Relaxed structures from a DFT study of B on Si's site next to interstitial Li in Si (Fd-3m)

They can include metastable forms, forms that only their symmetry keeps from distorting, and reference structures, such as a clean host or a free molecule. Many lattices were held, and may come from another functional. Learned potentials proposed many of the starting structures, and made any amorphous part.

A supercell with the defect (1 B, 1 Li and 215 Si atoms), relaxed in r2SCAN:
217
Lattice="16.3327 0 0 0 0 16.3327 0 -16.3327 0" pbc="T T T"
Si 0.67 -15.658 0.685
Si 6.128 -15.656 0.684
Si 8.868 -12.957 0.686
Si 3.401 -12.936 0.682
Si 14.286 -12.941 0.686
Si 0.675 -10.21 0.682
Si 6.13 -10.215 0.683
Si 11.571 -10.21 0.684
Si 3.396 -7.481 0.683
Si 8.848 -7.484 0.682
Si 14.288 -7.482 0.684
Si 6.127 -4.762 0.682
Si 11.563 -4.756 0.681
Si 0.654 -4.743 0.686
Si 3.401 -2.04 0.683
Si 8.855 -2.048 0.682
Si 11.655 -15.8 0.828
Li 14.208 -15.736 0.763
Si 14.143 -1.956 0.828
Si 4.766 -14.294 2.042
Si 10.242 -14.329 2.041
Si 2.039 -11.572 2.038
Si 7.499 -11.582 2.041
Si 12.924 -11.578 2.048
Si 4.769 -8.842 2.041
Si 10.21 -8.846 2.043
Si 15.65 -8.845 2.042
Si 2.029 -6.111 2.041
Si 7.507 -6.103 2.043
Si 12.93 -6.115 2.041
Si 4.765 -3.401 2.043
Si 15.614 -3.369 2.041
Si 10.267 -3.344 2.05
Si 2.033 -0.687 2.048
Si 7.496 -0.681 2.041
B 12.936 -0.675 2.036
Si 15.643 -14.301 2.116
Si 11.729 -1.881 3.242
Si 14.143 -15.8 3.317
Si 3.401 -15.655 3.401
Si 8.855 -15.653 3.408
Si 0.688 -12.922 3.431
Si 6.127 -12.933 3.403
Si 11.564 -12.941 3.408
Si 3.403 -10.208 3.403
Si 8.849 -10.21 3.403
Si 14.288 -10.21 3.401
Si 0.678 -7.483 3.403
Si 6.137 -7.474 3.4
Si 11.571 -7.481 3.401
Si 3.401 -4.762 3.403
Si 14.29 -4.756 3.409
Si 8.883 -4.728 3.394
Si 0.67 -2.047 3.408
Si 6.13 -2.04 3.401
Si 12.93 -14.329 4.73
Si 12.922 -3.344 4.705
Si 10.267 -0.689 4.705
Si 15.615 -0.681 4.73
Si 2.046 -14.299 4.773
Si 7.488 -14.293 4.763
Si 4.766 -11.569 4.762
Si 10.207 -11.571 4.764
Si 15.644 -11.565 4.773
Si 2.042 -8.845 4.762
Si 7.49 -8.843 4.761
Si 12.929 -8.846 4.762
Si 4.768 -6.121 4.761
Si 10.213 -6.113 4.759
Si 15.65 -6.123 4.763
Si 2.04 -3.403 4.764
Si 7.498 -3.398 4.759
Si 4.765 -0.682 4.762
Si 0.654 -15.657 6.104
Si 6.127 -15.653 6.123
Si 11.563 -15.653 6.117
Si 14.286 -12.957 6.103
Si 3.406 -12.93 6.128
Si 8.845 -12.931 6.126
Si 0.681 -10.205 6.128
Si 6.126 -10.206 6.123
Si 11.569 -10.21 6.123
Si 3.405 -7.484 6.123
Si 8.852 -7.479 6.12
Si 14.29 -7.484 6.123
Si 0.68 -4.766 6.126
Si 6.132 -4.759 6.12
Si 11.578 -4.728 6.088
Si 3.401 -2.042 6.123
Si 8.883 -2.033 6.089
Si 14.29 -2.048 6.117
Si 4.765 -14.294 7.487
Si 10.209 -14.293 7.484
Si 15.65 -14.294 7.482
Si 2.042 -11.569 7.487
Si 7.486 -11.568 7.485
Si 12.931 -11.582 7.472
Si 4.765 -8.846 7.485
Si 10.211 -8.843 7.482
Si 15.65 -8.846 7.487
Si 2.043 -6.125 7.485
Si 7.489 -6.122 7.483
Si 12.929 -6.103 7.464
Si 4.768 -3.4 7.482
Si 10.213 -3.398 7.474
Si 15.65 -3.402 7.483
Si 2.029 -0.68 7.472
Si 7.508 -0.682 7.464
Si 12.93 -0.681 7.476
Si 3.396 -15.655 8.842
Si 8.848 -15.653 8.845
Si 14.288 -15.656 8.843
Si 0.678 -12.933 8.845
Si 6.124 -12.931 8.847
Si 11.569 -12.933 8.844
Si 3.403 -10.208 8.847
Si 8.848 -10.206 8.845
Si 14.289 -10.215 8.842
Si 0.68 -7.486 8.847
Si 6.127 -7.484 8.845
Si 11.572 -7.474 8.835
Si 3.405 -4.763 8.845
Si 8.852 -4.759 8.84
Si 14.29 -4.762 8.845
Si 0.678 -2.042 8.844
Si 6.137 -2.039 8.835
Si 11.571 -2.04 8.842
Si 2.039 -14.293 10.208
Si 7.485 -14.294 10.207
Si 12.929 -14.294 10.206
Si 4.764 -11.57 10.208
Si 10.21 -11.569 10.205
Si 15.651 -11.572 10.208
Si 2.041 -8.847 10.208
Si 7.487 -8.846 10.207
Si 12.93 -8.842 10.203
Si 4.765 -6.124 10.207
Si 10.211 -6.121 10.204
Si 15.65 -6.126 10.206
Si 2.042 -3.401 10.205
Si 7.49 -3.4 10.204
Si 12.929 -3.401 10.206
Si 4.769 -0.681 10.203
Si 10.21 -0.682 10.206
Si 15.65 -0.681 10.206
Si 0.675 -15.654 11.571
Si 6.13 -15.655 11.576
Si 11.571 -15.655 11.571
Si 3.402 -12.932 11.569
Si 8.844 -12.93 11.566
Si 14.289 -12.936 11.571
Si 0.679 -10.209 11.569
Si 6.125 -10.208 11.569
Si 11.569 -10.208 11.569
Si 3.403 -7.486 11.569
Si 8.848 -7.484 11.566
Si 14.289 -7.481 11.576
Si 0.681 -4.767 11.566
Si 6.127 -4.763 11.566
Si 11.569 -4.762 11.571
Si 3.403 -2.042 11.569
Si 8.849 -2.042 11.571
Si 14.288 -2.04 11.571
Si 4.763 -14.293 12.932
Si 10.199 -14.299 12.926
Si 15.65 -14.294 12.938
Si 2.042 -11.569 12.929
Si 7.485 -11.569 12.93
Si 12.933 -11.572 12.933
Si 4.764 -8.847 12.93
Si 10.209 -8.845 12.93
Si 15.651 -8.848 12.932
Si 2.042 -6.126 12.93
Si 7.487 -6.124 12.928
Si 12.931 -6.111 12.943
Si 4.766 -3.401 12.93
Si 10.208 -3.403 12.932
Si 15.645 -3.412 12.926
Si 2.039 -0.678 12.933
Si 7.499 -0.68 12.943
Si 12.924 -0.687 12.939
Si 3.401 -15.654 14.297
Si 8.868 -15.658 14.318
Si 14.286 -15.657 14.302
Si 0.68 -12.931 14.291
Si 6.127 -12.933 14.294
Si 11.54 -12.922 14.283
Si 3.402 -10.209 14.293
Si 8.844 -10.205 14.291
Si 14.289 -10.21 14.297
Si 0.678 -7.484 14.294
Si 6.124 -7.486 14.291
Si 11.569 -7.484 14.294
Si 3.406 -4.767 14.291
Si 8.845 -4.765 14.292
Si 14.286 -4.743 14.318
Si 0.689 -2.071 14.283
Si 6.128 -2.042 14.294
Si 11.564 -2.047 14.302
Si 2.034 -14.294 15.654
Si 7.49 -14.294 15.655
Si 12.855 -14.301 15.661
Si 4.763 -11.572 15.654
Si 10.199 -11.565 15.66
Si 15.65 -11.577 15.654
Si 2.039 -8.848 15.654
Si 7.485 -8.846 15.655
Si 12.929 -8.845 15.655
Si 4.765 -6.126 15.655
Si 10.209 -6.123 15.654
Si 15.65 -6.121 15.655
Si 2.046 -3.412 15.66
Si 7.488 -3.402 15.654
Si 12.93 -3.369 15.69
Si 15.643 -0.756 15.661
Si 4.766 -0.681 15.655
Si 10.242 -0.681 15.69
